Relaxed structures from a DFT study of interstitial H in amorphous In-Zn oxide (In:Zn = 2:1)

They can include metastable forms and reference structures, such as a clean host or a free molecule. Learned potentials proposed many of the starting structures, and made any amorphous part.

A periodic cell (HIn48O96Zn24, charge +1), relaxed in r2SCAN:
169
Lattice="13.0828 0 0 0 13.0828 0 0 0 13.0828" pbc="T T T"
In 8.305 7.722 0.02
Zn 9.695 3.731 0.164
O 4.965 11.428 0.272
O 10.527 1.928 0.447
O 6.049 7.979 0.425
O 5.464 1.182 0.645
O 0.34 2.98 0.624
O 0.07 7.854 0.591
O 3.212 8.889 0.843
O 3.056 3.233 0.884
O 11.026 5.007 0.936
O 8.145 12.987 0.895
O 8.114 9.696 0.968
O 0.408 11.058 1.017
O 2.316 0.146 1.069
O 10.331 7.876 1.147
O 8.127 3.003 1.181
In 6.065 9.985 1.172
O 10.703 10.8 1.182
O 5.389 5.314 1.291
Zn 4.227 12.925 1.438
Zn 1.763 1.907 1.595
O 8.018 6.342 1.668
O 1.219 5.363 1.94
In 7.038 1.226 2.045
In 3.372 5.08 2.032
In 12.662 4.084 2.248
In 7.095 4.419 2.213
Zn 1.82 11.749 2.238
Zn 10.164 1.617 2.324
Zn 0.328 7.131 2.378
In 5.863 7.175 2.396
In 10.06 6.228 2.473
In 9.687 9.463 2.464
In 12.062 11.526 2.498
O 3.408 10.846 2.729
In 3.017 8.798 3.023
O 3.887 6.913 3.117
O 6.003 9.237 3.142
O 11.222 3.012 3.162
O 5.039 0.083 3.255
O 11.169 0.118 3.319
O 0.992 2.236 3.401
O 12.056 6.016 3.423
O 6.317 2.733 3.454
O 1.03 8.482 3.544
O 8.649 1.155 3.629
O 3.697 3.837 3.746
O 8.629 10.873 3.681
O 9.074 4.857 3.83
O 0.616 11.976 3.832
O 6.381 5.728 3.867
O 11.374 9.937 3.888
O 9.248 7.893 3.957
Zn 4.677 1.665 4.337
In 4.527 11.38 4.336
In 12.855 0.879 4.436
Zn 0.184 9.892 4.496
In 9.54 12.497 4.552
Zn 2.171 3.106 4.7
In 7.336 9.736 4.805
In 10.412 3.661 4.928
In 8.052 6.39 4.851
In 4.934 4.799 5.041
H 2.051 12.042 4.968
In 7.511 2.189 5.131
O 3.605 9.37 5.116
In 12.953 6.127 5.312
Zn 10.475 8.856 5.3
O 2.843 12.009 5.56
O 11.518 1.984 5.678
O 5.984 11.041 5.731
O 1.146 4.33 5.783
O 6.716 7.923 5.769
O 5.94 1.14 5.922
O 3.427 2.077 5.899
O 6.366 3.871 6.241
In 4.667 7.96 6.237
O 11.581 4.768 6.277
O 11.546 7.637 6.331
O 10.891 12.223 6.298
O 8.412 12.954 6.335
O 0.611 0.696 6.429
O 9.04 2.846 6.379
O 4.056 6.008 6.43
O 8.912 9.576 6.382
O 0.436 10.283 6.365
O 1.222 7.074 6.515
O 8.651 6.053 6.768
In 2.477 10.106 6.859
In 12.868 3.067 6.957
Zn 12.709 12.033 7.008
In 2.595 0.46 7.067
In 6.388 12.56 7.121
In 10.17 1.095 7.197
Zn 13.059 8.442 7.261
In 5.164 2.451 7.505
In 2.233 5.464 7.456
In 8.067 8.011 7.565
In 9.327 11.288 7.648
In 10.783 6.109 7.75
In 7.949 4.242 7.758
O 3.744 8.821 7.839
O 4.587 0.35 8.084
O 11.624 2.05 8.424
O 2.458 11.589 8.37
O 3.887 3.838 8.471
O 0.991 3.894 8.48
O 6.97 2.562 8.634
O 7.327 11.478 8.648
O 9.87 4.455 8.773
O 6.455 8.383 8.752
O 0.878 8.989 8.833
O 9.484 7.29 8.923
O 9.723 13.008 8.901
O 12.476 6.195 8.972
O 12.677 12.204 8.983
O 1.986 1.074 9.103
O 10.301 10.143 9.074
Zn 2.4 2.895 9.381
O 2.588 6.332 9.406
O 7.31 5.203 9.646
In 13.02 1.112 9.744
In 3.728 8.19 9.792
In 1.032 10.78 9.826
Zn 10.571 3.06 9.921
In 3.533 12.771 9.878
Zn 12.925 4.592 9.967
Zn 6.807 7 10.147
In 0.647 7.385 10.208
In 6.691 10.034 10.158
Zn 8.257 12.882 10.204
In 4.108 4.953 10.284
Zn 9.163 5.452 10.377
In 11.061 11.618 10.384
In 10.03 8.515 10.464
O 4.657 9.926 10.609
In 7.169 3.139 10.656
O 12.282 2.977 10.806
O 4.981 6.776 10.844
O 7.81 8.418 11.123
O 4.577 0.755 11.225
O 2.727 3.539 11.175
O 12.004 8.105 11.248
O 7.503 1.214 11.345
O 9.202 3.579 11.316
O 2.182 8.59 11.257
O 2.377 11.646 11.298
O 12.793 10.908 11.417
O 5.459 3.882 11.534
O 7.292 11.522 11.498
O 0.282 5.648 11.64
O 9.876 12.764 11.615
O 0.037 0.594 11.718
O 9.688 6.601 11.81
O 10.204 10.004 11.864
Zn 6.121 13.005 12.212
In 3.487 10.195 12.336
In 4.276 2.427 12.46
Zn 8.996 1.16 12.616
Zn 12.183 2.002 12.574
Zn 0.93 12.282 12.599
In 11.661 6.55 12.678
In 1.595 4.419 12.751
Zn 4.905 6.498 12.794
In 12.09 9.637 12.918
In 8.973 11.335 12.931
O 3.012 6.015 13.04
Zn 1.961 7.667 13.051

A periodic cell (HIn48O96Zn24, charge +1), relaxed in HSE06:
169
Lattice="13.0828 0 0 0 13.0828 0 0 0 13.0828" pbc="T T T"
In 8.307 7.72 0.036
Zn 9.685 3.734 0.162
O 4.973 11.403 0.289
O 10.531 1.938 0.44
O 6.049 7.978 0.446
O 5.478 1.185 0.649
O 0.348 3.004 0.621
O 0.038 7.869 0.592
O 3.18 8.917 0.826
O 3.065 3.244 0.875
O 11.017 5.028 0.937
O 8.156 12.992 0.878
O 8.116 9.702 0.965
O 0.378 11.085 1.008
O 2.328 0.15 1.073
O 8.117 3.036 1.193
O 10.298 7.868 1.17
In 6.079 9.975 1.179
O 10.696 10.792 1.189
O 5.377 5.322 1.304
Zn 4.242 12.921 1.441
Zn 1.77 1.918 1.6
O 8.007 6.333 1.673
In 7.075 1.257 2.014
In 3.36 5.1 2.039
O 1.208 5.368 1.952
In 12.641 4.114 2.217
In 7.064 4.429 2.212
Zn 1.809 11.754 2.228
Zn 10.203 1.617 2.329
Zn 0.312 7.144 2.383
In 5.866 7.177 2.406
In 10.045 6.228 2.481
In 9.682 9.464 2.468
In 12.048 11.522 2.501
O 3.381 10.832 2.754
In 3.01 8.801 3.013
O 3.891 6.941 3.088
O 6.029 9.233 3.139
O 11.235 3.037 3.16
O 5.016 0.051 3.271
O 11.177 0.113 3.334
O 1.016 2.191 3.417
O 6.323 2.718 3.448
O 12.048 6.027 3.429
O 1.039 8.494 3.529
O 8.653 1.155 3.623
O 8.645 10.858 3.705
O 3.685 3.898 3.758
O 0.601 11.962 3.823
O 9.095 4.879 3.86
O 6.384 5.732 3.878
O 11.379 9.927 3.88
O 9.23 7.897 3.963
In 4.516 11.361 4.336
In 12.874 0.864 4.446
Zn 4.699 1.62 4.36
Zn 0.196 9.906 4.487
In 9.534 12.498 4.55
Zn 2.178 3.109 4.696
In 7.335 9.736 4.814
In 10.421 3.657 4.927
In 8.051 6.397 4.86
H 2.064 12.039 4.988
In 7.515 2.192 5.118
In 4.943 4.801 5.054
O 3.614 9.363 5.135
In 12.928 6.109 5.315
Zn 10.468 8.852 5.296
O 2.854 12.004 5.573
O 11.545 1.993 5.675
O 5.984 11.048 5.715
O 1.129 4.318 5.785
O 6.708 7.933 5.78
O 5.971 1.143 5.944
O 3.443 2.065 5.889
O 6.368 3.866 6.238
O 11.564 4.77 6.285
O 11.539 7.629 6.336
In 4.665 7.959 6.252
O 10.89 12.227 6.296
O 8.416 12.927 6.327
O 0.626 0.653 6.417
O 9.046 2.831 6.36
O 4.049 6.012 6.421
O 8.908 9.577 6.394
O 0.468 10.27 6.365
O 1.202 7.047 6.498
O 8.632 6.061 6.775
In 2.501 10.118 6.867
In 12.854 3.093 6.962
Zn 12.716 12.02 7.006
In 2.602 0.469 7.059
In 6.389 12.548 7.111
In 10.187 1.086 7.179
Zn 13.078 8.437 7.243
In 2.224 5.474 7.445
In 5.185 2.444 7.509
In 8.079 8.014 7.568
In 9.318 11.299 7.648
In 7.957 4.247 7.754
In 10.787 6.12 7.762
O 3.734 8.807 7.852
O 4.582 0.356 8.082
O 11.635 2.042 8.407
O 2.464 11.591 8.38
O 3.911 3.81 8.477
O 0.997 3.905 8.466
O 6.981 2.585 8.631
O 7.312 11.486 8.648
O 9.87 4.463 8.763
O 6.487 8.396 8.759
O 0.848 8.99 8.845
O 9.496 7.304 8.922
O 9.719 13.02 8.877
O 12.472 6.192 8.983
O 12.672 12.195 8.988
O 1.972 1.086 9.091
O 10.248 10.158 9.097
Zn 2.398 2.907 9.376
O 2.598 6.311 9.387
O 7.317 5.208 9.643
In 13.01 1.103 9.733
In 3.71 8.162 9.799
In 1.034 10.777 9.818
Zn 10.571 3.066 9.905
In 3.506 12.806 9.875
Zn 12.956 4.595 9.977
Zn 6.794 7.005 10.149
In 0.621 7.395 10.208
In 6.693 10.028 10.165
Zn 8.256 12.871 10.189
In 4.121 4.933 10.267
Zn 9.159 5.454 10.379
In 11.065 11.599 10.38
In 10.014 8.516 10.479
In 7.18 3.137 10.647
O 4.677 9.853 10.637
O 12.28 2.972 10.781
O 4.969 6.749 10.843
O 7.81 8.413 11.143
O 4.549 0.742 11.247
O 2.73 3.556 11.174
O 2.168 8.563 11.239
O 7.513 1.217 11.328
O 9.198 3.58 11.308
O 11.987 8.103 11.251
O 2.388 11.626 11.283
O 12.795 10.897 11.402
O 5.46 3.848 11.509
O 7.291 11.514 11.493
O 9.875 12.736 11.593
O 0.034 0.595 11.7
O 0.281 5.655 11.656
O 9.685 6.603 11.82
O 10.211 9.998 11.875
Zn 6.132 13.016 12.206
In 3.506 10.194 12.327
In 4.283 2.427 12.465
Zn 9.022 1.139 12.592
Zn 12.201 2.02 12.561
Zn 0.935 12.286 12.584
In 11.653 6.564 12.681
In 1.61 4.431 12.752
Zn 4.883 6.52 12.804
In 12.09 9.653 12.913
In 8.971 11.328 12.922
Zn 1.94 7.683 13.046
O 2.997 6.028 13.07

A periodic cell (HIn48O96Zn24, charge -1), relaxed in r2SCAN:
169
Lattice="13.0828 0 0 0 13.0828 0 0 0 13.0828" pbc="T T T"
Zn 9.682 3.668 0.17
O 6.08 7.799 0.249
O 5.193 11.467 0.33
O 10.505 1.836 0.452
O 0.087 7.825 0.569
O 5.426 1.216 0.725
O 0.33 2.945 0.661
O 3.109 8.94 0.829
O 3.035 3.258 0.921
O 11.019 4.948 0.921
O 8.144 9.669 0.943
O 7.97 12.72 0.892
O 0.413 11.072 1.04
O 2.35 0.149 1.086
O 10.352 7.814 1.13
O 10.706 10.757 1.128
O 8.137 2.938 1.242
O 5.375 5.231 1.297
Zn 4.266 12.864 1.521
Zn 1.8 1.899 1.661
O 8.035 6.28 1.651
In 6.659 10.911 1.789
O 1.225 5.374 1.932
In 3.381 5.133 2.036
In 7.025 1.158 2.083
In 7.062 4.39 2.233
In 12.685 4.067 2.283
In 5.877 7.296 2.257
Zn 1.786 11.813 2.315
Zn 10.145 1.651 2.35
In 10.049 6.167 2.448
Zn 0.361 7.16 2.381
In 9.72 9.401 2.422
In 12.012 11.554 2.443
O 3.422 10.973 2.745
O 5.829 12.486 2.944
O 3.911 7 3.01
In 3.049 8.896 2.98
O 6.133 9.27 3.103
O 11.168 3.063 3.152
O 11.125 0.129 3.312
H 3.625 0.848 3.394
O 0.924 2.281 3.428
O 12.067 6.014 3.404
O 6.263 2.68 3.492
O 1.045 8.561 3.497
O 8.634 1.136 3.611
O 8.552 10.873 3.559
O 3.652 3.941 3.795
O 9.039 4.834 3.831
O 6.341 5.78 3.813
O 0.502 11.981 3.803
O 9.256 7.873 3.943
O 11.338 9.952 3.876
Zn 4.527 1.793 4.299
In 4.542 11.469 4.391
In 12.858 0.833 4.458
Zn 0.21 9.982 4.46
In 9.508 12.458 4.524
Zn 2.15 3.119 4.713
In 8.021 6.386 4.813
In 7.339 9.691 4.812
In 10.354 3.629 4.939
In 4.957 4.849 5.057
O 3.643 9.373 5.062
In 7.452 2.059 5.163
In 12.916 6.079 5.318
Zn 10.502 8.819 5.274
O 11.481 1.949 5.658
O 5.782 1.081 5.838
O 1.094 4.306 5.801
O 6.704 7.881 5.783
O 6.016 10.965 5.766
O 3.184 12.039 5.825
O 3.378 2.258 6.065
O 6.337 3.832 6.249
O 11.544 4.714 6.274
O 11.552 7.599 6.315
In 4.645 7.993 6.256
O 8.924 9.553 6.34
O 0.484 10.303 6.347
O 10.85 12.188 6.297
O 8.345 13.001 6.268
O 8.985 2.806 6.372
O 0.592 0.713 6.458
O 4.055 6.027 6.455
O 1.204 7.012 6.505
O 8.636 6.01 6.732
In 2.575 10.288 6.8
In 2.619 0.499 7.038
In 12.858 2.997 6.962
Zn 12.701 11.992 7.043
In 6.267 12.534 7.103
In 10.143 1.072 7.173
Zn 0.041 8.466 7.168
In 5.107 2.461 7.513
In 2.227 5.411 7.453
In 8.068 7.979 7.535
In 9.261 11.277 7.625
In 10.765 6.059 7.734
In 7.914 4.217 7.752
O 3.635 8.822 7.825
O 4.598 0.395 8.169
O 11.607 1.992 8.423
O 0.961 3.839 8.495
O 3.85 3.856 8.51
O 6.927 2.544 8.648
O 7.281 11.438 8.564
O 2.467 11.494 8.554
O 6.43 8.351 8.69
O 9.83 4.398 8.768
O 9.481 7.253 8.881
O 0.619 8.946 8.874
O 9.661 13.002 8.865
O 12.395 6.069 9.011
O 12.68 12.146 9.002
O 1.971 1.042 9.096
O 10.2 10.122 9.06
Zn 2.379 2.857 9.396
O 2.518 6.305 9.396
O 7.301 5.179 9.649
In 13.01 1.033 9.762
In 3.688 8.177 9.779
Zn 10.532 3 9.908
In 3.498 12.768 9.937
Zn 12.893 4.491 10.003
In 1.161 10.591 9.973
Zn 6.777 6.987 10.111
In 6.71 10.004 10.099
In 0.589 7.3 10.165
Zn 8.252 12.885 10.188
In 4.023 4.94 10.316
In 11.099 11.535 10.344
Zn 9.147 5.404 10.383
In 10.033 8.453 10.44
O 4.707 9.846 10.623
In 7.125 3.114 10.673
O 12.214 2.881 10.826
O 4.949 6.743 10.761
O 7.845 8.411 11.034
O 2.688 3.494 11.203
O 2.096 8.589 11.152
O 4.58 0.765 11.261
O 9.167 3.537 11.328
O 11.987 8.047 11.253
O 7.496 1.19 11.401
O 12.834 10.909 11.439
O 7.346 11.521 11.379
O 2.515 11.556 11.438
O 5.428 3.889 11.564
O 9.926 12.734 11.586
O 0.236 5.575 11.653
O 0.165 0.591 11.751
O 9.649 6.572 11.803
O 10.283 9.964 11.803
Zn 6.107 12.965 12.253
In 4.259 2.419 12.516
In 3.824 10.201 12.478
Zn 8.997 1.068 12.622
Zn 12.205 1.93 12.606
Zn 1.063 12.266 12.64
Zn 4.967 6.336 12.733
In 11.629 6.528 12.694
In 1.575 4.41 12.789
In 9.003 11.232 12.8
In 12.158 9.614 12.912
O 3.016 6.01 12.966
Zn 1.983 7.696 12.965
In 8.2 7.693 13.064

A periodic cell (HIn48O96Zn24, charge -1), relaxed in HSE06:
169
Lattice="13.0828 0 0 0 13.0828 0 0 0 13.0828" pbc="T T T"
In 8.206 7.691 0
Zn 9.667 3.664 0.174
O 6.099 7.775 0.268
O 5.199 11.465 0.332
O 10.504 1.843 0.449
O 0.061 7.838 0.57
O 5.437 1.227 0.721
O 0.334 2.969 0.651
O 3.091 8.981 0.808
O 3.041 3.267 0.902
O 11.012 4.965 0.922
O 8.141 9.682 0.95
O 7.983 12.729 0.881
O 0.384 11.097 1.034
O 2.354 0.157 1.087
O 10.703 10.745 1.142
O 10.314 7.807 1.151
O 8.127 2.949 1.263
O 5.365 5.226 1.309
Zn 4.273 12.875 1.511
Zn 1.805 1.913 1.659
O 8.03 6.263 1.665
In 6.647 10.899 1.785
O 1.221 5.37 1.948
In 3.376 5.146 2.039
In 7.032 1.154 2.08
In 7.042 4.389 2.233
In 12.668 4.087 2.255
In 5.891 7.286 2.267
Zn 1.78 11.816 2.299
Zn 10.168 1.65 2.358
Zn 0.355 7.168 2.384
In 9.713 9.402 2.432
In 10.039 6.165 2.455
In 12 11.544 2.454
O 3.412 10.973 2.761
O 5.839 12.472 2.933
O 3.923 7.025 2.977
In 3.055 8.904 2.964
O 6.163 9.259 3.099
O 11.18 3.078 3.155
O 11.13 0.119 3.329
H 3.642 0.82 3.415
O 0.936 2.256 3.432
O 12.065 6.022 3.408
O 6.279 2.668 3.502
O 1.065 8.576 3.473
O 8.634 1.126 3.607
O 8.577 10.861 3.589
O 3.655 3.965 3.797
O 6.347 5.773 3.827
O 0.495 11.979 3.791
O 9.071 4.863 3.863
O 11.352 9.935 3.872
O 9.234 7.883 3.953
Zn 4.546 1.794 4.311
In 4.539 11.47 4.385
In 12.87 0.827 4.46
Zn 0.227 9.985 4.457
In 9.506 12.459 4.529
Zn 2.15 3.133 4.703
In 8.02 6.393 4.823
In 7.34 9.691 4.819
In 10.363 3.627 4.941
In 4.969 4.833 5.065
O 3.646 9.373 5.064
In 7.465 2.043 5.163
In 12.889 6.066 5.323
Zn 10.489 8.819 5.278
O 11.502 1.955 5.657
O 6.026 10.986 5.736
O 1.076 4.297 5.8
O 6.69 7.891 5.791
O 5.807 1.087 5.865
O 3.236 12.039 5.865
O 3.395 2.26 6.052
In 4.627 7.98 6.236
O 6.338 3.83 6.257
O 11.53 4.717 6.284
O 11.546 7.593 6.317
O 0.523 10.296 6.347
O 10.845 12.188 6.305
O 8.351 12.998 6.258
O 0.61 0.683 6.441
O 8.991 2.799 6.357
O 4.036 6.021 6.425
O 8.914 9.558 6.359
O 1.186 6.99 6.486
O 8.612 6.021 6.743
In 2.604 10.297 6.816
In 2.629 0.522 7.017
In 12.847 3.015 6.964
Zn 12.709 11.982 7.047
In 6.257 12.524 7.098
In 10.154 1.067 7.159
Zn 0.057 8.462 7.154
In 2.215 5.419 7.441
In 5.128 2.455 7.517
In 8.069 7.984 7.538
In 9.249 11.293 7.635
In 10.765 6.069 7.746
In 7.919 4.224 7.752
O 3.643 8.805 7.822
O 4.59 0.402 8.171
O 11.616 1.987 8.406
O 0.97 3.843 8.478
O 3.868 3.833 8.507
O 7.262 11.439 8.556
O 2.473 11.465 8.585
O 6.935 2.568 8.65
O 6.461 8.362 8.708
O 9.827 4.408 8.762
O 9.638 13.028 8.843
O 9.494 7.277 8.875
O 0.58 8.942 8.879
O 12.395 6.058 9.013
O 12.662 12.146 9.009
O 1.959 1.045 9.078
O 10.152 10.148 9.094
Zn 2.38 2.861 9.388
O 2.526 6.293 9.373
O 7.306 5.188 9.649
In 13.002 1.023 9.749
In 3.681 8.156 9.775
Zn 10.53 3.004 9.894
In 3.47 12.786 9.93
Zn 12.922 4.49 10.009
In 1.169 10.56 9.981
Zn 6.77 6.994 10.122
In 6.712 10 10.104
In 0.564 7.3 10.158
Zn 8.255 12.881 10.189
In 4.039 4.924 10.288
Zn 9.142 5.405 10.389
In 11.109 11.518 10.356
In 10.017 8.457 10.453
O 4.72 9.789 10.645
In 7.137 3.114 10.668
O 12.215 2.875 10.801
O 4.936 6.721 10.759
O 7.847 8.415 11.058
O 2.078 8.563 11.12
O 2.691 3.519 11.194
O 4.543 0.752 11.276
O 9.163 3.542 11.322
O 11.969 8.038 11.253
O 7.501 1.195 11.394
O 12.839 10.884 11.429
O 2.518 11.545 11.433
O 7.343 11.514 11.374
O 5.429 3.862 11.536
O 9.92 12.707 11.575
O 0.138 0.579 11.731
O 0.236 5.58 11.664
O 9.643 6.575 11.814
O 10.29 9.956 11.821
Zn 6.109 12.976 12.245
In 4.266 2.422 12.512
In 3.838 10.219 12.469
Zn 9.001 1.037 12.629
Zn 12.213 1.947 12.592
Zn 1.06 12.271 12.627
Zn 4.948 6.35 12.743
In 11.621 6.536 12.694
In 1.59 4.426 12.787
In 8.995 11.218 12.795
In 12.152 9.623 12.916
O 3.002 6.029 13.001
Zn 1.971 7.721 12.959

A periodic cell (In48O96Zn24), relaxed in r2SCAN:
168
Lattice="13.0828 0 0 0 13.0828 0 0 0 13.0828" pbc="T T T"
Zn 9.683 3.712 0.191
O 6.054 7.803 0.229
O 5.136 11.439 0.321
O 10.521 1.859 0.394
O 0.065 7.824 0.572
O 5.438 1.233 0.686
O 0.337 2.966 0.656
O 3.046 3.242 0.914
O 11.022 4.966 0.913
O 3.149 8.833 0.914
O 8.126 9.663 0.906
O 7.802 12.578 0.937
O 0.434 11.048 1.013
O 10.375 7.849 1.085
O 10.7 10.802 1.09
O 2.407 0.156 1.234
O 8.149 2.959 1.213
O 5.387 5.23 1.279
Zn 4.288 12.864 1.454
Zn 1.772 1.904 1.628
O 8.05 6.301 1.599
In 6.615 10.927 1.781
In 7.059 1.162 2.006
In 3.404 5.093 2.018
O 1.253 5.375 1.955
In 7.091 4.411 2.21
In 5.877 7.31 2.236
Zn 10.177 1.634 2.288
In 12.683 4.1 2.268
Zn 1.813 11.73 2.31
In 10.052 6.216 2.415
Zn 0.344 7.165 2.371
In 9.703 9.43 2.365
In 12.033 11.557 2.408
O 3.358 10.811 2.828
O 5.65 12.536 2.96
O 11.201 3.034 3.116
O 3.961 6.883 3.13
In 3.052 8.765 3.117
O 6.106 9.296 3.1
O 11.159 0.134 3.279
O 0.972 2.263 3.428
O 6.329 2.642 3.44
O 12.058 6.015 3.393
O 8.665 1.092 3.53
O 8.543 10.886 3.526
O 1.031 8.467 3.604
O 9.075 4.841 3.779
O 6.402 5.806 3.765
O 11.336 9.968 3.829
O 0.506 11.952 3.791
O 3.739 3.944 3.85
O 9.261 7.899 3.901
In 12.88 0.823 4.442
In 4.563 11.311 4.401
Zn 4.71 2.206 4.472
Zn 0.202 9.981 4.45
In 9.55 12.439 4.483
Zn 2.135 3.163 4.702
In 8.074 6.38 4.788
In 7.38 9.671 4.777
In 10.389 3.644 4.893
In 4.9 5.191 5.044
In 7.532 1.975 5.115
Zn 10.525 8.83 5.227
O 3.737 9.292 5.191
In 12.931 6.13 5.299
O 11.505 1.964 5.635
O 5.819 1.131 5.846
O 1.131 4.359 5.798
O 6.778 7.869 5.755
O 6.068 10.926 5.793
O 3.217 12.01 5.8
O 3.358 2.171 5.952
O 6.231 3.92 6.182
O 11.571 4.725 6.243
O 8.349 13.038 6.204
O 8.992 2.833 6.316
O 11.531 7.61 6.304
O 8.958 9.575 6.307
O 0.464 10.301 6.347
O 10.851 12.198 6.272
O 0.597 0.692 6.442
O 4.083 6.196 6.587
O 1.167 7.043 6.55
In 4.864 8.15 6.612
O 8.676 6.005 6.705
In 2.551 10.268 6.782
In 12.87 3.022 6.94
In 2.617 0.447 7.029
Zn 12.701 12.005 7.028
In 10.156 1.085 7.14
In 6.237 12.551 7.079
Zn 13.077 8.489 7.195
In 5.095 2.506 7.475
In 2.225 5.475 7.47
In 8.14 7.993 7.501
In 9.25 11.294 7.582
In 7.877 4.23 7.671
In 10.769 6.04 7.713
O 3.559 8.905 7.973
O 4.583 0.424 8.15
O 11.616 1.993 8.395
O 0.943 3.873 8.482
O 3.807 3.869 8.466
O 6.374 8.344 8.524
O 2.424 11.545 8.516
O 6.919 2.555 8.58
O 7.258 11.46 8.551
O 9.796 4.39 8.739
O 9.634 13.009 8.823
O 9.477 7.234 8.874
O 0.566 8.957 8.909
O 12.345 6.079 9.048
O 10.16 10.112 9.018
O 12.652 12.152 8.995
O 1.958 1.057 9.076
Zn 2.347 2.87 9.373
O 2.473 6.305 9.444
O 7.287 5.174 9.599
In 13.007 1.034 9.754
Zn 10.548 3.014 9.846
In 3.608 8.167 9.878
In 1.119 10.63 9.942
In 3.468 12.778 9.935
Zn 12.889 4.497 10.004
Zn 6.73 6.98 10.013
In 6.654 10.007 10.074
Zn 8.173 12.849 10.101
In 0.546 7.31 10.193
In 4.002 4.933 10.291
Zn 9.128 5.405 10.338
In 11.049 11.527 10.305
In 9.995 8.463 10.42
In 7.1 3.12 10.602
O 4.941 6.728 10.737
O 4.691 9.801 10.682
O 12.208 2.872 10.804
O 7.785 8.396 10.932
O 2.679 3.486 11.188
O 2.038 8.585 11.231
O 4.572 0.741 11.258
O 7.476 1.187 11.322
O 9.169 3.449 11.314
O 11.936 8.063 11.261
O 7.32 11.521 11.346
O 12.782 10.921 11.425
O 2.488 11.526 11.431
O 5.418 3.886 11.52
O 9.921 12.759 11.547
O 0.251 0.634 11.75
O 0.214 5.576 11.662
O 9.602 6.562 11.778
O 10.213 9.989 11.774
Zn 9.156 1.318 12.245
Zn 6.116 12.946 12.244
In 4.259 2.417 12.483
In 3.762 10.145 12.53
Zn 12.239 1.946 12.588
Zn 0.983 12.2 12.589
Zn 4.969 6.323 12.711
In 11.599 6.533 12.678
In 1.581 4.414 12.771
In 8.972 11.302 12.793
In 12.1 9.603 12.89
O 3.022 5.989 12.964
Zn 1.963 7.667 13.025
In 8.163 7.718 13.011
